Relaxed surfaces of ZrSb2 (P4/nmm)

Miller indices refer to the conventional cell with roughly a = 4.0 Å, c = 8.7 Å. A slab's termination, or an adsorbate's site, needn't be the most stable one. Unless it was free, the lattice is the bulk crystal's, which may come from another functional.

A (001) slab (4 Sb and 2 Zr atoms), relaxed in RPBE:
6
Lattice="4.1749 0 0 0 4.1749 0 0 0 21.6674" pbc="T T F"
Sb 3.131 3.131 7.595
Zr 1.044 1.044 8.58
Sb 3.131 1.044 10.834
Sb 1.044 3.131 10.834
Zr 3.131 3.131 13.087
Sb 1.044 1.044 14.072

A (001) slab with CO added as an adsorbate (1 C, 1 O, 8 Sb and 4 Zr atoms), relaxed in RPBE with the first 8 atoms held:
14
Lattice="4.1749 4.1749 0 -4.1749 4.1749 0 0 0 21.6674" pbc="T T F"
Sb -1.044 3.131 6.345
Sb 3.131 3.131 6.345
Zr 1.044 1.044 7.33
Zr 1.044 5.219 7.33
Sb -1.044 1.044 9.584
Sb -3.131 3.131 9.584
Sb 1.044 3.131 9.584
Sb -1.044 5.219 9.584
Zr -1.043 3.131 11.836
Zr 3.132 3.131 11.864
Sb 1.044 1.044 12.824
Sb 1.044 5.219 12.824
C -1.04 7.305 14.169
O -1.039 7.305 15.322
